Relaxed structures: I-4 Ni3P(100) on P42/mnm TiO2(100)

2 cells of Ni3P(100) on 6 of TiO2(100), with [001] along [001]; the film is strained by +3.7% and +2.8% in the plane and −3.9% along its normal. The learned potential PET-MAD placed the film on the substrate, for up to three pairs of terminations. DFT then relaxed up to 6 Å on each side of the interface, with the rest of the substrate held and the rest of the film rigid, and the same atoms of each slab alone.

The interface (72 Ni, 96 O, 24 P and 48 Ti atoms), relaxed in r2SCAN+rVV10:
240
Lattice="8.8722 0 0 0 9.175 0 0 0 44.8" pbc="T T F"
O 2.956 1.715 6.803
O 5.913 1.715 6.803
O 8.87 1.715 6.803
O 2.956 6.302 6.803
O 5.913 6.302 6.803
O 8.87 6.302 6.803
Ti 1.475 2.211 7.778
Ti 4.433 2.211 7.778
Ti 7.39 2.211 7.778
Ti 1.475 6.798 7.778
Ti 4.433 6.798 7.778
Ti 7.39 6.798 7.778
O 0.003 3.413 8.559
O 2.96 3.413 8.559
O 5.918 3.413 8.559
O 0.003 8 8.559
O 2.96 8 8.559
O 5.918 8 8.559
O 1.48 1.005 9.146
O 4.437 1.005 9.146
O 7.394 1.005 9.146
O 1.48 5.592 9.146
O 4.437 5.592 9.146
O 7.394 5.592 9.146
Ti 2.948 4.555 10.019
Ti 5.905 4.555 10.019
Ti 8.863 4.555 10.019
Ti 2.948 9.142 10.019
Ti 5.905 9.142 10.019
Ti 8.863 9.142 10.019
O 1.478 3.74 10.914
O 4.436 3.74 10.914
O 7.393 3.74 10.914
O 1.478 8.327 10.914
O 4.436 8.327 10.914
O 7.393 8.327 10.914
O 0.001 1.45 11.428
O 2.958 1.45 11.428
O 5.915 1.45 11.428
O 0.001 6.037 11.428
O 2.958 6.037 11.428
O 5.915 6.037 11.428
Ti 1.479 2.294 12.333
Ti 4.436 2.294 12.333
Ti 7.394 2.294 12.333
Ti 1.479 6.881 12.333
Ti 4.436 6.881 12.333
Ti 7.394 6.881 12.333
O 0 3.192 13.231
O 2.957 3.192 13.231
O 5.915 3.192 13.231
O 0 7.779 13.231
O 2.957 7.779 13.231
O 5.915 7.779 13.231
O 1.479 0.898 13.729
O 4.436 0.898 13.729
O 7.394 0.898 13.729
O 1.479 5.485 13.729
O 4.436 5.485 13.729
O 7.394 5.485 13.729
Ti 0 0 14.627
Ti 2.957 0 14.627
Ti 5.915 0 14.627
Ti 0 4.588 14.627
Ti 2.957 4.588 14.627
Ti 5.915 4.588 14.627
O 1.479 3.689 15.524
O 4.436 3.689 15.524
O 7.394 3.689 15.524
O 1.479 8.277 15.524
O 4.436 8.277 15.524
O 7.394 8.277 15.524
O 0 1.396 16.022
O 2.957 1.396 16.022
O 5.915 1.396 16.022
O 0 5.983 16.022
O 2.957 5.983 16.022
O 5.915 5.983 16.022
Ti 1.479 2.294 16.92
Ti 4.436 2.294 16.92
Ti 7.394 2.294 16.92
Ti 1.479 6.881 16.92
Ti 4.436 6.881 16.92
Ti 7.394 6.881 16.92
O 0 3.192 17.818
O 2.957 3.192 17.818
O 5.915 3.192 17.818
O 0 7.779 17.818
O 2.957 7.779 17.818
O 5.915 7.779 17.818
O 1.479 0.898 18.316
O 4.436 0.898 18.316
O 7.394 0.898 18.316
O 1.479 5.485 18.316
O 4.436 5.485 18.316
O 7.394 5.485 18.316
Ti 0 0 19.214
Ti 2.957 0 19.214
Ti 5.915 0 19.214
Ti 0 4.588 19.214
Ti 2.957 4.588 19.214
Ti 5.915 4.588 19.214
O 1.479 3.723 20.126
O 4.436 3.713 20.115
O 7.392 3.709 20.12
O 1.487 8.295 20.119
O 4.424 8.301 20.117
O 7.396 8.292 20.106
O 2.945 1.423 20.639
O 0.006 1.407 20.658
O 5.919 1.397 20.657
O 0.006 5.995 20.657
O 2.956 6.014 20.657
O 5.908 5.999 20.654
Ti 4.42 2.243 21.514
Ti 7.408 2.279 21.503
Ti 1.483 6.898 21.499
Ti 4.431 6.902 21.512
Ti 7.389 6.884 21.482
Ti 1.478 2.288 21.556
O 0.021 7.892 22.342
O 5.89 7.905 22.337
O 2.987 3.304 22.408
O 5.909 3.296 22.379
O 8.855 3.302 22.398
O 2.951 7.884 22.465
O 1.509 1.083 22.999
O 4.386 1.078 22.998
O 7.389 1.118 23.026
O 1.497 5.692 23.041
O 4.44 5.692 23.01
O 7.399 5.706 22.997
Ti 5.926 4.582 23.64
Ti 0.028 4.6 23.727
Ti 5.94 9.113 23.744
Ti 8.822 9.098 23.734
Ti 2.963 4.56 23.755
Ti 2.94 9.134 23.833
O 7.373 8.294 24.523
O 1.475 3.822 24.641
O 4.544 3.979 24.819
O 7.338 3.975 24.805
O 4.5 8.548 24.817
O 1.378 8.565 24.812
Ni 6.099 2.793 25.889
Ni 1.59 2.889 26.201
Ni 3.874 4.84 26.343
Ni 8.154 4.771 26.316
Ni 0.682 0.402 26.497
Ni 4.966 0.451 26.461
P 7.405 1.209 26.457
P 2.902 1.269 26.517
P 2.668 6.447 27.126
P 7.074 6.43 27.141
Ni 0.437 7.002 27.128
Ni 4.9 7.079 27.102
Ni 8.46 2.728 27.599
Ni 4.053 2.76 27.584
Ni 6.008 4.549 27.779
Ni 1.573 4.639 27.791
Ni 2.854 8.61 27.813
Ni 7.291 8.581 27.776
Ni 6.181 1.681 28.255
Ni 1.743 1.695 28.352
P 0.628 8.722 28.564
P 5.09 8.757 28.556
Ni 8.272 5.319 28.707
Ni 3.861 5.352 28.718
P 2.798 3.413 29.207
P 7.218 3.376 29.215
Ni 1.731 6.846 29.206
Ni 6.151 6.828 29.192
Ni 3.905 1.108 29.614
Ni 8.33 1.103 29.611
Ni 0.587 3.429 29.874
Ni 5.019 3.417 29.874
Ni 3.883 7.62 30.078
Ni 8.301 7.603 30.086
Ni 1.711 0.182 30.395
Ni 6.153 0.189 30.393
P 0.458 5.707 30.628
P 4.897 5.713 30.638
Ni 2.583 4.981 30.83
Ni 7.018 4.973 30.827
Ni 2.622 2.523 31.288
Ni 7.058 2.523 31.288
P 0.474 1.81 31.447
P 4.91 1.81 31.447
Ni 1.729 7.283 31.684
Ni 6.165 7.283 31.684
Ni 3.848 9.098 31.97
Ni 8.284 9.098 31.97
Ni 0.625 4.05 32.234
Ni 5.061 4.05 32.234
Ni 3.879 6.305 32.481
Ni 8.316 6.305 32.481
Ni 1.678 0.706 32.916
Ni 6.114 0.706 32.916
P 2.838 4.148 32.901
P 7.275 4.148 32.901
Ni 3.894 2.176 33.396
Ni 8.33 2.176 33.396
P 0.615 7.941 33.421
P 5.051 7.941 33.421
Ni 1.691 5.767 33.842
Ni 6.127 5.767 33.842
Ni 2.819 8.023 34.084
Ni 7.255 8.023 34.084
Ni 1.64 2.935 34.333
Ni 6.076 2.935 34.333
Ni 3.979 4.798 34.585
Ni 8.415 4.798 34.585
P 2.717 1.059 34.891
P 7.153 1.059 34.891
Ni 0.419 0.378 35.078
Ni 4.855 0.378 35.078
Ni 0.341 7.115 35.465
Ni 4.777 7.115 35.465
P 2.695 6.399 35.707
P 7.131 6.399 35.707
Ni 3.923 2.76 35.847
Ni 8.359 2.76 35.847
Ni 1.665 4.5 36.153
Ni 6.102 4.5 36.153
Ni 2.869 8.575 36.496
Ni 7.306 8.575 36.496
Ni 1.751 1.679 36.736
Ni 6.187 1.679 36.736
Ni 3.899 5.194 37.032
Ni 8.335 5.194 37.032
P 0.724 8.696 37.232
P 5.16 8.696 37.232
Ni 1.496 6.644 37.484
Ni 5.932 6.644 37.484
Ni 3.988 1.248 37.71
Ni 8.424 1.248 37.71
P 2.892 3.348 37.772
P 7.328 3.348 37.772
Ni 0.698 3.407 38.042
Ni 5.134 3.407 38.042

The strained slab of I-4 Ni3P(100) alone (72 Ni and 24 P atoms), relaxed in r2SCAN+rVV10:
96
Lattice="8.8722 0 0 0 9.175 0 0 0 25.6" pbc="T T F"
Ni 1.666 2.952 6.913
Ni 6.1 2.951 6.911
P 2.82 1.206 7.031
P 7.256 1.206 7.031
Ni 3.77 4.757 7.069
Ni 8.208 4.758 7.069
Ni 0.497 0.564 7.305
Ni 4.933 0.563 7.305
P 2.656 6.458 7.71
P 7.092 6.458 7.709
Ni 0.441 7.073 7.764
Ni 4.876 7.072 7.763
Ni 3.989 2.717 8.175
Ni 8.425 2.717 8.175
Ni 1.545 4.688 8.411
Ni 5.981 4.687 8.41
Ni 2.809 8.597 8.355
Ni 7.245 8.596 8.355
Ni 1.787 1.682 9.034
Ni 6.223 1.682 9.033
P 0.645 8.722 9.224
P 5.081 8.722 9.224
Ni 3.837 5.372 9.383
Ni 8.272 5.371 9.383
P 2.789 3.438 9.829
P 7.225 3.438 9.829
Ni 1.738 6.847 9.838
Ni 6.173 6.846 9.837
Ni 3.921 1.102 10.237
Ni 8.357 1.103 10.237
Ni 0.575 3.433 10.485
Ni 5.011 3.433 10.485
Ni 3.87 7.622 10.716
Ni 8.306 7.622 10.716
Ni 1.722 0.192 11.05
Ni 6.158 0.192 11.05
P 0.464 5.726 11.273
P 4.9 5.726 11.273
Ni 2.571 4.988 11.47
Ni 7.007 4.988 11.47
Ni 2.622 2.535 11.919
Ni 7.059 2.535 11.919
P 0.475 1.821 12.078
P 4.911 1.821 12.078
Ni 1.729 7.295 12.315
Ni 6.165 7.295 12.315
Ni 3.848 9.11 12.601
Ni 8.284 9.11 12.601
Ni 0.625 4.061 12.865
Ni 5.061 4.061 12.865
Ni 3.88 6.316 13.112
Ni 8.316 6.316 13.112
Ni 1.679 0.717 13.547
Ni 6.115 0.717 13.547
P 2.839 4.159 13.532
P 7.275 4.159 13.532
Ni 3.894 2.187 14.028
Ni 8.33 2.187 14.028
P 0.615 7.953 14.052
P 5.051 7.953 14.052
Ni 1.691 5.778 14.474
Ni 6.127 5.778 14.474
Ni 2.819 8.034 14.715
Ni 7.255 8.034 14.715
Ni 1.64 2.946 14.964
Ni 6.076 2.946 14.964
Ni 3.979 4.809 15.217
Ni 8.416 4.809 15.217
P 2.717 1.07 15.522
P 7.153 1.07 15.522
Ni 0.419 0.389 15.709
Ni 4.855 0.389 15.709
Ni 0.342 7.126 16.097
Ni 4.778 7.126 16.097
P 2.695 6.41 16.338
P 7.131 6.41 16.338
Ni 3.924 2.771 16.479
Ni 8.36 2.771 16.479
Ni 1.666 4.511 16.784
Ni 6.102 4.511 16.784
Ni 2.87 8.586 17.127
Ni 7.306 8.586 17.127
Ni 1.752 1.69 17.367
Ni 6.188 1.69 17.367
Ni 3.899 5.206 17.663
Ni 8.335 5.206 17.663
P 0.724 8.707 17.863
P 5.16 8.707 17.863
Ni 1.496 6.655 18.116
Ni 5.932 6.655 18.116
Ni 3.988 1.259 18.341
Ni 8.425 1.259 18.341
P 2.892 3.359 18.403
P 7.328 3.359 18.403
Ni 0.699 3.418 18.674
Ni 5.135 3.418 18.674

The interface (72 Ni, 96 O, 24 P and 48 Ti atoms), relaxed in r2SCAN+rVV10:
240
Lattice="8.8722 0 0 0 9.175 0 0 0 44.8" pbc="T T F"
O 2.956 1.715 6.862
O 5.913 1.715 6.862
O 8.87 1.715 6.862
O 2.956 6.302 6.862
O 5.913 6.302 6.862
O 8.87 6.302 6.862
Ti 1.475 2.211 7.837
Ti 4.433 2.211 7.837
Ti 7.39 2.211 7.837
Ti 1.475 6.798 7.837
Ti 4.433 6.798 7.837
Ti 7.39 6.798 7.837
O 0.003 3.413 8.619
O 2.96 3.413 8.619
O 5.918 3.413 8.619
O 0.003 8 8.619
O 2.96 8 8.619
O 5.918 8 8.619
O 1.48 1.005 9.206
O 4.437 1.005 9.206
O 7.394 1.005 9.206
O 1.48 5.592 9.206
O 4.437 5.592 9.206
O 7.394 5.592 9.206
Ti 2.948 4.555 10.079
Ti 5.905 4.555 10.079
Ti 8.863 4.555 10.079
Ti 2.948 9.142 10.079
Ti 5.905 9.142 10.079
Ti 8.863 9.142 10.079
O 1.478 3.74 10.974
O 4.436 3.74 10.974
O 7.393 3.74 10.974
O 1.478 8.327 10.974
O 4.436 8.327 10.974
O 7.393 8.327 10.974
O 0.001 1.45 11.488
O 2.958 1.45 11.488
O 5.915 1.45 11.488
O 0.001 6.037 11.488
O 2.958 6.037 11.488
O 5.915 6.037 11.488
Ti 1.479 2.294 12.393
Ti 4.436 2.294 12.393
Ti 7.394 2.294 12.393
Ti 1.479 6.881 12.393
Ti 4.436 6.881 12.393
Ti 7.394 6.881 12.393
O 0 3.192 13.29
O 2.957 3.192 13.29
O 5.915 3.192 13.29
O 0 7.779 13.29
O 2.957 7.779 13.29
O 5.915 7.779 13.29
O 1.479 0.898 13.788
O 4.436 0.898 13.788
O 7.394 0.898 13.788
O 1.479 5.485 13.788
O 4.436 5.485 13.788
O 7.394 5.485 13.788
Ti 0 0 14.686
Ti 2.957 0 14.686
Ti 5.915 0 14.686
Ti 0 4.588 14.686
Ti 2.957 4.588 14.686
Ti 5.915 4.588 14.686
O 1.479 3.689 15.584
O 4.436 3.689 15.584
O 7.394 3.689 15.584
O 1.479 8.277 15.584
O 4.436 8.277 15.584
O 7.394 8.277 15.584
O 0 1.396 16.082
O 2.957 1.396 16.082
O 5.915 1.396 16.082
O 0 5.983 16.082
O 2.957 5.983 16.082
O 5.915 5.983 16.082
Ti 1.479 2.294 16.98
Ti 4.436 2.294 16.98
Ti 7.394 2.294 16.98
Ti 1.479 6.881 16.98
Ti 4.436 6.881 16.98
Ti 7.394 6.881 16.98
O 0 3.192 17.878
O 2.957 3.192 17.878
O 5.915 3.192 17.878
O 0 7.779 17.878
O 2.957 7.779 17.878
O 5.915 7.779 17.878
O 1.479 0.898 18.376
O 4.436 0.898 18.376
O 7.394 0.898 18.376
O 1.479 5.485 18.376
O 4.436 5.485 18.376
O 7.394 5.485 18.376
Ti 0 0 19.274
Ti 2.957 0 19.274
Ti 5.915 0 19.274
Ti 0 4.588 19.274
Ti 2.957 4.588 19.274
Ti 5.915 4.588 19.274
O 1.472 3.709 20.205
O 4.432 3.716 20.182
O 7.398 3.708 20.2
O 1.478 8.304 20.154
O 4.437 8.302 20.154
O 7.388 8.311 20.174
O 2.931 1.426 20.722
O 5.933 1.433 20.715
O 8.866 1.415 20.746
O 2.953 5.989 20.674
O 5.932 5.997 20.691
O 8.85 6.007 20.69
Ti 4.454 6.829 21.498
Ti 1.434 6.88 21.55
Ti 1.465 2.3 21.577
Ti 4.441 2.285 21.562
Ti 7.394 2.262 21.629
Ti 7.419 6.95 21.619
O 0.012 7.88 22.407
O 2.981 7.88 22.361
O 5.867 7.894 22.408
O -0.001 3.286 22.535
O 2.95 3.288 22.526
O 5.906 3.294 22.516
O 4.443 1.069 22.966
O 1.48 5.67 23.01
O 4.434 5.69 23.05
O 1.436 1.069 23.096
O 7.377 1.059 23.135
O 7.39 5.677 23.076
Ti 2.92 9.158 23.628
Ti 2.963 4.604 23.786
Ti 5.932 4.563 23.826
Ti 8.856 4.578 23.83
Ti 5.957 9.115 23.809
Ti 0.056 9.081 24.031
O 7.334 8.118 24.561
O 1.595 8.251 24.658
O 7.393 3.994 24.913
O 4.429 4.101 24.916
O 1.493 4.184 24.931
O 4.356 8.732 24.862
Ni 4.229 1.103 26.087
Ni 3.013 7.987 26.106
Ni 8.694 1.3 26.177
Ni 7.597 8.342 26.391
P 1.989 1.325 26.572
P 6.452 1.274 26.555
Ni 0.843 4.636 26.656
Ni 5.015 4.605 26.664
Ni 7.384 3.34 26.801
P 4.287 6.644 27.149
P 8.762 6.612 27.072
Ni 3.071 3.056 27.25
Ni 0.911 8.77 27.531
Ni 5.311 8.704 27.613
Ni 6.495 6.483 27.747
Ni 2.053 6.544 27.832
Ni 5.256 2.376 28.013
Ni 0.703 2.514 28.061
Ni 3.118 0.55 28.328
Ni 7.552 0.587 28.382
P 6.274 4.283 28.469
P 1.879 4.294 28.57
Ni 8.413 4.994 28.678
Ni 3.975 5.016 28.793
Ni 8.485 7.428 29.2
Ni 4.001 7.435 29.282
P 6.346 8.123 29.388
P 1.879 8.173 29.385
Ni 7.512 2.708 29.539
Ni 3.156 2.652 29.646
Ni 0.821 0.9 29.88
Ni 5.263 0.857 29.895
Ni 6.47 5.897 30.145
Ni 2.004 5.902 30.186
Ni 0.837 3.65 30.401
Ni 5.311 3.651 30.387
Ni 3.098 0.096 30.85
P 4.257 5.815 30.847
P 8.678 5.811 30.815
Ni 7.535 0.092 30.851
Ni 0.88 7.772 31.337
Ni 5.316 7.772 31.337
P 2.039 2.04 31.354
P 6.476 2.04 31.354
Ni 3.082 4.196 31.774
Ni 7.518 4.196 31.774
Ni 4.262 1.941 32.023
Ni 8.698 1.941 32.023
Ni 3.049 6.988 32.288
Ni 7.485 6.988 32.288
Ni 0.93 5.174 32.57
Ni 5.367 5.174 32.57
P 4.108 8.876 32.807
P 8.544 8.876 32.807
Ni 1.822 0.415 32.968
Ni 6.258 0.415 32.968
Ni 1.781 2.866 33.413
Ni 6.217 2.866 33.413
P 4.105 3.591 33.607
P 8.541 3.591 33.607
Ni 0.918 7.229 33.841
Ni 5.354 7.229 33.841
Ni 3.069 5.498 34.149
Ni 7.505 5.498 34.149
Ni 4.199 1.316 34.384
Ni 8.635 1.316 34.384
Ni 3.119 8.152 34.648
Ni 7.555 8.152 34.648
Ni 0.923 4.721 35.035
Ni 5.359 4.721 35.035
P 1.985 1.322 35.054
P 6.421 1.322 35.054
Ni 3.033 3.26 35.488
Ni 7.469 3.26 35.488
P 4.273 6.586 35.648
P 8.709 6.586 35.648
Ni 0.976 8.751 35.831
Ni 5.412 8.751 35.831
Ni 0.75 2.57 36.477
Ni 5.186 2.57 36.477
Ni 1.996 6.473 36.523
Ni 6.432 6.473 36.523
Ni 3.173 0.593 36.708
Ni 7.609 0.593 36.708
Ni 4.082 4.954 37.127
Ni 8.518 4.954 37.127
P 1.865 4.329 37.166
P 6.302 4.329 37.166
Ni 4.134 7.605 37.559
Ni 8.57 7.605 37.559
Ni 3.022 2.651 37.804
Ni 7.458 2.651 37.804
P 2.018 8.255 37.844
P 6.454 8.255 37.844
Ni 0.812 0.8 37.963
Ni 5.248 0.8 37.963

The strained slab of I-4 Ni3P(100) alone (72 Ni and 24 P atoms), relaxed in r2SCAN+rVV10:
96
Lattice="8.8722 0 0 0 9.175 0 0 0 25.6" pbc="T T F"
Ni 4.31 1.305 6.88
Ni 8.746 1.304 6.88
P 2.062 1.274 7.183
P 6.498 1.274 7.182
Ni 3.191 8.33 7.247
Ni 7.628 8.329 7.249
Ni 0.657 4.533 7.476
Ni 5.092 4.534 7.475
P 4.329 6.587 7.716
P 8.766 6.587 7.717
Ni 3.06 3.11 7.918
Ni 7.497 3.109 7.919
Ni 0.945 8.764 8.215
Ni 5.38 8.764 8.214
Ni 2.042 6.503 8.47
Ni 6.477 6.503 8.47
Ni 0.821 2.403 8.797
Ni 5.256 2.405 8.797
Ni 3.113 0.657 9.109
Ni 7.549 0.658 9.109
P 1.861 4.304 9.257
P 6.297 4.304 9.257
Ni 3.943 5.037 9.5
Ni 8.38 5.038 9.499
Ni 4.041 7.47 9.882
Ni 8.476 7.471 9.882
P 1.9 8.152 10.074
P 6.335 8.153 10.074
Ni 3.144 2.705 10.366
Ni 7.581 2.706 10.367
Ni 0.809 0.849 10.617
Ni 5.246 0.849 10.616
Ni 1.993 5.937 10.876
Ni 6.43 5.937 10.876
Ni 0.855 3.679 11.121
Ni 5.292 3.679 11.121
P 4.222 5.856 11.545
P 8.658 5.856 11.544
Ni 3.075 0.096 11.569
Ni 7.511 0.096 11.569
Ni 0.852 7.791 12.05
Ni 5.288 7.791 12.05
P 2.011 2.059 12.067
P 6.447 2.059 12.067
Ni 3.053 4.215 12.486
Ni 7.489 4.215 12.486
Ni 4.234 1.96 12.736
Ni 8.67 1.96 12.736
Ni 3.021 7.007 13.001
Ni 7.457 7.007 13.001
Ni 0.902 5.193 13.283
Ni 5.338 5.193 13.283
P 4.08 8.895 13.52
P 8.516 8.895 13.52
Ni 1.794 0.434 13.681
Ni 6.23 0.434 13.681
Ni 1.753 2.885 14.126
Ni 6.189 2.885 14.126
P 4.077 3.61 14.32
P 8.513 3.61 14.32
Ni 0.89 7.248 14.554
Ni 5.326 7.248 14.554
Ni 3.041 5.517 14.862
Ni 7.477 5.517 14.862
Ni 4.17 1.335 15.097
Ni 8.607 1.335 15.097
Ni 3.091 8.171 15.361
Ni 7.527 8.171 15.361
Ni 0.895 4.74 15.748
Ni 5.331 4.74 15.748
P 1.957 1.341 15.767
P 6.393 1.341 15.767
Ni 3.005 3.279 16.201
Ni 7.441 3.279 16.201
P 4.245 6.605 16.361
P 8.681 6.605 16.361
Ni 0.948 8.77 16.544
Ni 5.384 8.77 16.544
Ni 0.722 2.589 17.19
Ni 5.158 2.589 17.19
Ni 1.968 6.492 17.236
Ni 6.404 6.492 17.236
Ni 3.145 0.612 17.421
Ni 7.581 0.612 17.421
Ni 4.053 4.973 17.84
Ni 8.489 4.973 17.84
P 1.837 4.348 17.879
P 6.273 4.348 17.879
Ni 4.105 7.624 18.272
Ni 8.541 7.624 18.272
Ni 2.994 2.67 18.517
Ni 7.43 2.67 18.517
P 1.99 8.275 18.558
P 6.426 8.275 18.558
Ni 0.784 0.819 18.676
Ni 5.22 0.819 18.676

The interface (72 Ni, 96 O, 24 P and 48 Ti atoms), relaxed in r2SCAN+rVV10:
240
Lattice="8.8722 0 0 0 9.175 0 0 0 44.8" pbc="T T F"
O 2.956 1.715 6.831
O 5.913 1.715 6.831
O 8.87 1.715 6.831
O 2.956 6.302 6.831
O 5.913 6.302 6.831
O 8.87 6.302 6.831
Ti 1.475 2.211 7.806
Ti 4.433 2.211 7.806
Ti 7.39 2.211 7.806
Ti 1.475 6.798 7.806
Ti 4.433 6.798 7.806
Ti 7.39 6.798 7.806
O 0.003 3.413 8.588
O 2.96 3.413 8.588
O 5.918 3.413 8.588
O 0.003 8 8.588
O 2.96 8 8.588
O 5.918 8 8.588
O 1.48 1.005 9.174
O 4.437 1.005 9.174
O 7.394 1.005 9.174
O 1.48 5.592 9.174
O 4.437 5.592 9.174
O 7.394 5.592 9.174
Ti 2.948 4.555 10.048
Ti 5.905 4.555 10.048
Ti 8.863 4.555 10.048
Ti 2.948 9.142 10.048
Ti 5.905 9.142 10.048
Ti 8.863 9.142 10.048
O 1.478 3.74 10.943
O 4.436 3.74 10.943
O 7.393 3.74 10.943
O 1.478 8.327 10.943
O 4.436 8.327 10.943
O 7.393 8.327 10.943
O 0.001 1.45 11.456
O 2.958 1.45 11.456
O 5.915 1.45 11.456
O 0.001 6.037 11.456
O 2.958 6.037 11.456
O 5.915 6.037 11.456
Ti 1.479 2.294 12.361
Ti 4.436 2.294 12.361
Ti 7.394 2.294 12.361
Ti 1.479 6.881 12.361
Ti 4.436 6.881 12.361
Ti 7.394 6.881 12.361
O 0 3.192 13.259
O 2.957 3.192 13.259
O 5.915 3.192 13.259
O 0 7.779 13.259
O 2.957 7.779 13.259
O 5.915 7.779 13.259
O 1.479 0.898 13.757
O 4.436 0.898 13.757
O 7.394 0.898 13.757
O 1.479 5.485 13.757
O 4.436 5.485 13.757
O 7.394 5.485 13.757
Ti 0 0 14.655
Ti 2.957 0 14.655
Ti 5.915 0 14.655
Ti 0 4.588 14.655
Ti 2.957 4.588 14.655
Ti 5.915 4.588 14.655
O 1.479 3.689 15.553
O 4.436 3.689 15.553
O 7.394 3.689 15.553
O 1.479 8.277 15.553
O 4.436 8.277 15.553
O 7.394 8.277 15.553
O 0 1.396 16.051
O 2.957 1.396 16.051
O 5.915 1.396 16.051
O 0 5.983 16.051
O 2.957 5.983 16.051
O 5.915 5.983 16.051
Ti 1.479 2.294 16.949
Ti 4.436 2.294 16.949
Ti 7.394 2.294 16.949
Ti 1.479 6.881 16.949
Ti 4.436 6.881 16.949
Ti 7.394 6.881 16.949
O 0 3.192 17.846
O 2.957 3.192 17.846
O 5.915 3.192 17.846
O 0 7.779 17.846
O 2.957 7.779 17.846
O 5.915 7.779 17.846
O 1.479 0.898 18.344
O 4.436 0.898 18.344
O 7.394 0.898 18.344
O 1.479 5.485 18.344
O 4.436 5.485 18.344
O 7.394 5.485 18.344
Ti 0 0 19.242
Ti 2.957 0 19.242
Ti 5.915 0 19.242
Ti 0 4.588 19.242
Ti 2.957 4.588 19.242
Ti 5.915 4.588 19.242
O 1.487 3.72 20.122
O 4.434 3.719 20.145
O 7.388 3.726 20.131
O 1.472 8.299 20.172
O 4.438 8.284 20.164
O 7.399 8.296 20.171
O 8.855 1.449 20.604
O 2.988 1.417 20.656
O 5.899 1.427 20.666
O 2.963 5.986 20.703
O 5.912 5.987 20.707
O 8.871 5.998 20.698
Ti 1.467 2.259 21.442
Ti 4.466 2.347 21.53
Ti 7.373 2.332 21.536
Ti 4.439 6.837 21.57
Ti 7.395 6.837 21.591
Ti 1.475 6.853 21.56
O 0.023 3.29 22.356
O 2.949 3.294 22.403
O 5.906 3.3 22.421
O 2.934 7.866 22.438
O 5.936 7.864 22.456
O 0.002 7.832 22.553
O 1.436 1.053 22.889
O 7.424 1.057 22.926
O 1.489 5.615 23.039
O 4.437 1.139 23.074
O 4.442 5.625 23.095
O 7.391 5.593 23.059
Ti 2.961 0.017 23.693
Ti 5.897 9.167 23.735
Ti 8.869 0.028 23.77
Ti 2.936 4.504 23.762
Ti 8.862 4.451 23.786
Ti 5.923 4.522 23.936
O 4.408 8.424 24.634
O 7.429 3.571 24.656
O 1.475 3.747 24.717
O 4.392 3.774 24.867
O 7.348 8.839 24.893
O 1.535 8.922 24.893
Ni 4.234 7.086 26.023
P 6.485 6.23 26.122
P 2.072 6.34 26.21
Ni 8.7 6.835 26.198
Ni 3.564 2.887 26.405
Ni 7.797 2.931 26.413
Ni 1.058 4.369 26.562
Ni 5.473 4.365 26.701
Ni 6.745 8.415 26.763
Ni 2.06 8.496 26.794
Ni 5.458 1.54 27.255
Ni 0.913 1.577 27.27
P 4.491 8.7 27.477
Ni 3.28 5.203 27.599
P 8.845 8.637 27.558
Ni 7.672 5.16 27.662
P 2.216 3.153 28.029
P 6.625 3.172 28.141
Ni 5.501 6.696 28.097
Ni 1.107 6.679 28.215
Ni 3.218 1.057 28.393
Ni 7.651 1.071 28.48
Ni 0.03 3.336 28.754
Ni 4.398 3.311 28.796
Ni 3.256 7.535 28.941
Ni 7.662 7.456 29.026
Ni 1.079 0.045 29.331
Ni 5.506 0.049 29.336
P 8.727 5.548 29.586
P 4.26 5.598 29.555
Ni 2.016 4.785 29.702
Ni 6.376 4.824 29.729
Ni 2.005 2.361 30.17
Ni 6.39 2.376 30.219
P 4.237 1.658 30.336
P 8.704 1.69 30.346
Ni 1.116 7.152 30.636
Ni 5.53 7.155 30.604
Ni 3.199 8.97 30.871
Ni 7.638 8.991 30.884
Ni 4.41 3.928 31.15
Ni 8.867 3.911 31.143
Ni 3.238 6.184 31.389
Ni 7.674 6.184 31.389
Ni 1.036 0.584 31.824
Ni 5.473 0.584 31.824
P 2.197 4.027 31.809
P 6.633 4.027 31.809
Ni 3.255 2.066 32.323
Ni 7.691 2.066 32.323
P 4.414 7.798 32.34
P 8.85 7.798 32.34
Ni 1.02 5.642 32.76
Ni 5.456 5.642 32.76
Ni 2.2 7.897 33.009
Ni 6.637 7.897 33.009
Ni 0.983 2.86 33.29
Ni 5.419 2.86 33.29
Ni 3.34 4.639 33.523
Ni 7.776 4.639 33.523
P 2.03 0.994 33.815
P 6.466 0.994 33.815
Ni 4.195 0.291 33.955
Ni 8.631 0.291 33.955
Ni 4.219 7.024 34.411
Ni 8.655 7.024 34.411
P 2.062 6.254 34.578
P 6.499 6.254 34.578
Ni 3.242 2.623 34.902
Ni 7.678 2.623 34.902
Ni 1.129 4.306 35.188
Ni 5.565 4.306 35.188
Ni 2.198 8.509 35.333
Ni 6.634 8.509 35.333
Ni 0.981 1.585 35.722
Ni 5.417 1.585 35.722
Ni 3.373 5.185 35.926
Ni 7.809 5.185 35.926
P 4.394 8.637 36.038
P 8.83 8.637 36.038
Ni 1.054 6.646 36.523
Ni 5.49 6.646 36.523
P 2.191 3.004 36.836
P 6.627 3.004 36.836
Ni 3.23 1.03 36.955
Ni 7.666 1.03 36.955
Ni 4.38 3.388 37.267
Ni 8.816 3.388 37.267
Ni 3.257 7.378 37.392
Ni 7.693 7.378 37.392
Ni 1.275 8.93 37.602
Ni 5.711 8.93 37.602
Ni 2.027 4.851 37.914
Ni 6.463 4.851 37.914
P 4.275 5.493 37.989
P 8.711 5.493 37.989
